Relaxed structures: V3WAl2C2

In V3WAl2C2, one V atom in 12 (site 3 of 3) was replaced by Mn, Nb or Mo. All runs used one cell of 32 atoms, in which the atoms and the lattice relaxed.

V3WAl2C2 (P3m1), relaxed in PBEsol:
{"group": "P3m1", "cell": {"a": 2.913, "c": 13.127}, "sites": [["Al", "1b", "1/3", "2/3", 0.6541], ["Al", "1c", "2/3", "1/3", 0.1631], ["C", "1a", 0, 0, 0.4089], ["C", "1a", 0, 0, 0.9188], ["V", "1b", "1/3", "2/3", 0.0006], ["V", "1b", "1/3", "2/3", 0.3255], ["V", "1c", "2/3", "1/3", 0.4924], ["W", "1c", "2/3", "1/3", 0.823]]}

Mn substituting for V (site 3 of 3) in V3WAl2C2 (P3m1), 1 in 12, spin-polarized, relaxed in r2SCAN:
{"group": "P3m1", "cell": {"a": 5.839, "c": 13.206}, "sites": [["Al", "1a", 0, 0, 0.1632], ["Al", "1b", "1/3", "2/3", 0.654], ["Al", "3d", 0.3299, 0.1649, 0.6544], ["Al", "3d", 0.5007, 0.0015, 0.163], ["C", "1c", "2/3", "1/3", 0.4098], ["C", "1c", "2/3", "1/3", 0.9186], ["C", "3d", 0.1667, 0.3335, 0.9187], ["C", "3d", 0.1686, 0.3372, 0.4085], ["Mn", "1a", 0, 0, 0.4931], ["V", "1b", "1/3", "2/3", 0.0015], ["V", "1b", "1/3", "2/3", 0.3235], ["V", "3d", 0.0008, 0.5004, 0.4933], ["V", "3d", 0.3331, 0.1665, 0.3258], ["V", "3d", 0.3335, 0.1667, 0.0006], ["W", "1a", 0, 0, 0.8218], ["W", "3d", 0.0004, 0.5002, 0.8223]]}

Mn substituting for V (site 3 of 3) in V3WAl2C2 (P3m1), 1 in 12, spin-polarized, relaxed in PBEsol:
{"group": "P3m1", "cell": {"a": 5.819, "c": 13.077}, "sites": [["Al", "1a", 0, 0, 0.1636], ["Al", "1b", "1/3", "2/3", 0.6534], ["Al", "3d", 0.3244, 0.1622, 0.6519], ["Al", "3d", 0.5002, 0.0005, 0.1637], ["C", "1c", "2/3", "1/3", 0.4097], ["C", "1c", "2/3", "1/3", 0.9183], ["C", "3d", 0.1666, 0.3332, 0.4107], ["C", "3d", 0.167, 0.334, 0.9184], ["Mn", "1a", 0, 0, 0.4882], ["V", "1b", "1/3", "2/3", 0.0012], ["V", "1b", "1/3", "2/3", 0.3259], ["V", "3d", 0.3332, 0.1666, 0.327], ["V", "3d", 0.3335, 0.1668, 0.0005], ["V", "3d", 0.5003, 0.0007, 0.4932], ["W", "1a", 0, 0, 0.8227], ["W", "3d", 0.5001, 0.0001, 0.8218]]}

Nb substituting for V (site 3 of 3) in V3WAl2C2 (P3m1), 1 in 12, relaxed in r2SCAN:
{"group": "P3m1", "cell": {"a": 5.869, "c": 13.273}, "sites": [["Al", "1a", 0, 0, 0.1622], ["Al", "1b", "1/3", "2/3", 0.6553], ["Al", "3d", 0.3438, 0.1719, 0.6588], ["Al", "3d", 0.5004, 0.0008, 0.1617], ["C", "1c", "2/3", "1/3", 0.408], ["C", "1c", "2/3", "1/3", 0.9194], ["C", "3d", 0.1662, 0.3324, 0.9194], ["C", "3d", 0.1699, 0.3398, 0.4049], ["Nb", "1a", 0, 0, 0.499], ["V", "1b", "1/3", "2/3", 0.0005], ["V", "1b", "1/3", "2/3", 0.3222], ["V", "3d", 0, 0.5, 0.4917], ["V", "3d", 0.3331, 0.1666, 0.0006], ["V", "3d", 0.3347, 0.1674, 0.3232], ["W", "1a", 0, 0, 0.823], ["W", "3d", 0.0005, 0.5002, 0.8247]]}

Nb substituting for V (site 3 of 3) in V3WAl2C2 (P3m1), 1 in 12, relaxed in PBEsol:
{"group": "P3m1", "cell": {"a": 5.857, "c": 13.181}, "sites": [["Al", "1a", 0, 0, 0.1624], ["Al", "1b", "1/3", "2/3", 0.6548], ["Al", "3d", 0.3435, 0.1717, 0.6583], ["Al", "3d", 0.5004, 0.0008, 0.1619], ["C", "1c", "2/3", "1/3", 0.4078], ["C", "1c", "2/3", "1/3", 0.9196], ["C", "3d", 0.1662, 0.3324, 0.9196], ["C", "3d", 0.1699, 0.3397, 0.4049], ["Nb", "1a", 0, 0, 0.4984], ["V", "1b", "1/3", "2/3", 0.0003], ["V", "1b", "1/3", "2/3", 0.3224], ["V", "3d", 0.0002, 0.5001, 0.491], ["V", "3d", 0.3331, 0.1665, 0.0005], ["V", "3d", 0.3348, 0.1674, 0.3237], ["W", "1a", 0, 0, 0.8237], ["W", "3d", 0.0004, 0.5002, 0.8254]]}

Mo substituting for V (site 3 of 3) in V3WAl2C2 (P3m1), 1 in 12, relaxed in r2SCAN:
{"group": "P3m1", "cell": {"a": 5.857, "c": 13.234}, "sites": [["Al", "1a", 0, 0, 0.1627], ["Al", "1b", "1/3", "2/3", 0.6552], ["Al", "3d", 0.3371, 0.1686, 0.6563], ["Al", "3d", 0.5004, 0.0008, 0.1624], ["C", "1c", "2/3", "1/3", 0.4083], ["C", "1c", "2/3", "1/3", 0.919], ["C", "3d", 0.1667, 0.3334, 0.9191], ["C", "3d", 0.1695, 0.3389, 0.4065], ["Mo", "1a", 0, 0, 0.4972], ["V", "1b", "1/3", "2/3", 0.0009], ["V", "1b", "1/3", "2/3", 0.3233], ["V", "3d", 0.3333, 0.1666, 0.0008], ["V", "3d", 0.3344, 0.1672, 0.3246], ["V", "3d", 0.5004, 0.0009, 0.4919], ["W", "1a", 0, 0, 0.8235], ["W", "3d", 0.0002, 0.5001, 0.8233]]}

Mo substituting for V (site 3 of 3) in V3WAl2C2 (P3m1), 1 in 12, relaxed in PBEsol:
{"group": "P3m1", "cell": {"a": 5.843, "c": 13.151}, "sites": [["Al", "1a", 0, 0, 0.1628], ["Al", "1b", "1/3", "2/3", 0.6548], ["Al", "3d", 0.3372, 0.1686, 0.6559], ["Al", "3d", 0.5004, 0.0008, 0.1625], ["C", "1c", "2/3", "1/3", 0.4083], ["C", "1c", "2/3", "1/3", 0.9191], ["C", "3d", 0.1667, 0.3334, 0.9192], ["C", "3d", 0.1694, 0.3389, 0.4066], ["Mo", "1a", 0, 0, 0.4963], ["V", "1b", "1/3", "2/3", 0.0006], ["V", "1b", "1/3", "2/3", 0.3234], ["V", "3d", 0.3333, 0.1666, 0.0005], ["V", "3d", 0.3345, 0.1673, 0.3249], ["V", "3d", 0.5004, 0.0007, 0.4916], ["W", "1a", 0, 0, 0.8242], ["W", "3d", 0.0002, 0.5001, 0.8239]]}
